Relaxed surfaces of HfY4N5 (C2/m)

Miller indices refer to the conventional cell with roughly a = 11.3 Å, b = 3.4 Å, c = 8.3 Å, beta = 119.5°. A slab's termination, or an adsorbate's site, needn't be the most stable one. Unless it was free, the lattice is the bulk crystal's, which may come from another functional.

A (31-2) slab (5 Hf, 25 N and 20 Y atoms), relaxed in r2SCAN:
50
Lattice="7.5961 0 0 0.0073 7.6021 0 0 0 25.1149" pbc="T T F"
N 2.133 0.707 7.805
Y 4.61 1.507 7.771
N 6.879 2.133 7.787
Y 1.518 2.999 7.762
N 3.81 3.81 7.757
Y 6.09 4.625 7.785
N 0.723 5.481 7.812
Y 3.005 6.094 7.799
N 5.429 6.878 7.931
Hf 0.004 0.003 7.994
N 4.593 1.422 10.1
N 1.532 3.057 10.095
Y 3.818 3.815 10.146
N 6.067 4.676 10.112
N 7.533 7.588 10.067
Y 2.308 0.768 10.181
Y 6.842 2.313 10.172
Y 0.794 5.322 10.198
N 3.157 6.119 10.201
Hf 5.297 6.838 10.174
Y 4.578 1.529 12.549
N 5.25 6.829 12.451
N 2.33 0.657 12.563
N 6.862 2.295 12.557
Y 1.55 3.06 12.566
N 3.797 3.932 12.551
Y 6.109 4.591 12.56
Hf 3.068 6.096 12.557
Y 0.026 7.6 12.554
N 0.885 5.362 12.664
Y 6.882 2.276 14.943
Y 3.819 3.821 14.934
Hf 0.838 5.354 14.94
N 2.978 6.073 14.914
Y 5.341 6.87 14.917
Y 2.31 0.775 14.969
N 4.596 1.532 15.02
N 1.534 3.167 15.015
N 6.198 4.604 15.048
N 0.068 7.516 15.003
Hf 6.123 4.586 17.121
N 0.706 5.313 17.184
N 6.845 2.456 17.328
Y 1.518 3.082 17.344
N 3.995 3.882 17.309
Y 3.13 6.097 17.316
N 5.412 6.711 17.303
Y 0.046 7.566 17.33
N 2.318 0.78 17.358
Y 4.61 1.59 17.353

A (101) slab (5 Hf, 25 N and 20 Y atoms), relaxed in r2SCAN:
50
Lattice="3.3889 0 0 0 17.0384 0 0 0 25.1505" pbc="T T F"
Y 1.694 1.698 7.795
N 0 3.423 7.805
Y 1.694 5.132 7.793
Y 1.694 8.561 7.817
N 0 10.385 7.832
N 0 13.437 7.848
Y 1.694 15.305 7.805
N 0 16.996 7.796
N 0 6.876 7.915
Hf 1.694 11.929 8.007
N 1.694 5.262 10.107
N 1.694 8.397 10.118
N 1.694 11.912 10.071
N 1.694 15.328 10.143
Y 0 0.015 10.186
N 1.694 1.735 10.236
Y 0 3.423 10.171
Hf 0 6.821 10.152
Y 0 10.184 10.216
Y 0 13.662 10.24
N 0 6.796 12.428
Y 1.694 5.098 12.532
Y 1.694 8.513 12.548
N 0 0.164 12.588
Hf 1.694 1.716 12.575
N 0 3.269 12.563
N 0 10.236 12.575
Y 1.694 11.958 12.603
Y 1.694 15.373 12.618
N 0 13.676 12.723
N 1.694 1.698 14.915
Y 0 6.809 14.911
Y 0 10.287 14.934
Y 0 0.01 14.98
Y 0 3.418 14.964
N 1.694 5.143 15.008
N 1.694 12.074 15.032
Hf 0 13.65 14.999
N 1.694 15.209 15.043
N 1.694 8.559 15.08
Hf 1.694 8.542 17.144
N 0 13.595 17.235
N 0 0.01 17.346
Y 1.694 5.166 17.346
N 0 7.035 17.302
N 0 10.086 17.318
Y 1.694 11.91 17.334
Y 1.694 1.735 17.356
N 0 3.475 17.355
Y 1.694 15.339 17.357

A (201) slab (8 Hf, 40 N and 32 Y atoms), relaxed in r2SCAN with the first 30 atoms held:
80
Lattice="6.7778 0 0 1.6945 12.1707 0 0 0 28.7569" pbc="T T F"
N 3.389 9.215 12.002
N 6.778 9.215 12.002
Y 1.694 7.416 12.379
Y 5.083 7.416 12.379
N 3.389 5.779 12.818
N 6.778 5.779 12.818
Y 1.694 4.075 13.049
Y 5.083 4.075 13.049
N 3.389 2.393 13.379
N 6.778 2.393 13.379
Y 1.694 0.711 13.708
Y 5.083 0.711 13.708
N 1.694 11.178 13.939
N 5.083 11.178 13.939
Y 3.389 9.541 14.378
Y 6.778 9.541 14.378
N 1.694 7.742 14.755
N 5.083 7.742 14.755
Hf 3.389 6.212 15.061
Hf 6.778 6.212 15.061
N 1.694 4.683 15.366
N 5.083 4.683 15.366
Y 3.389 2.884 15.743
Y 6.778 2.884 15.743
N 1.694 1.247 16.182
N 5.083 1.247 16.182
Y 1.694 11.713 16.413
Y 5.083 11.713 16.413
N 3.389 10.032 16.743
N 6.778 10.032 16.743
Y 1.692 5.902 7.591
N 3.245 4.412 8.129
N 6.922 4.41 8.126
Hf 5.08 3.147 8.519
Hf 1.695 2.979 8.629
N 3.419 1.521 8.737
N 6.751 1.514 8.744
Y 6.781 11.977 9.042
Y 3.385 11.925 9.069
N 5.08 10.335 9.529
N 1.696 10.369 9.555
N 1.693 6.881 9.719
Y 3.413 8.659 9.671
Y 6.753 8.671 9.665
N 5.082 7.03 10.112
Y 3.425 5.321 10.303
Y 6.741 5.322 10.302
N 5.083 3.563 10.53
N 1.692 3.507 10.633
Y 3.399 1.861 11.093
Y 6.767 1.861 11.092
N 1.703 0.104 11.366
N 5.073 0.106 11.36
Hf 1.692 10.722 11.706
Hf 5.085 10.748 11.714
Y 1.697 8.35 17.056
Y 5.081 8.338 17.057
N 3.393 6.639 17.329
N 6.774 6.642 17.335
Y 1.698 5 17.732
Y 5.08 5.002 17.731
N 6.78 3.27 18.084
N 3.388 3.174 18.178
Hf 1.747 1.645 18.455
Hf 5.033 1.648 18.453
N 3.391 0.116 18.649
N 6.778 0.142 18.854
Y 3.409 10.447 19.095
Y 6.755 10.464 19.088
N 1.689 8.815 19.354
N 5.09 8.847 19.373
Y 6.784 7.179 19.732
Y 3.384 7.118 19.761
N 1.717 5.504 20.021
N 5.059 5.5 20.025
Y 6.777 3.926 20.342
N 1.556 2.221 20.514
N 5.222 2.223 20.512
Y 3.391 3.678 20.452
Y 6.778 0.819 21.046
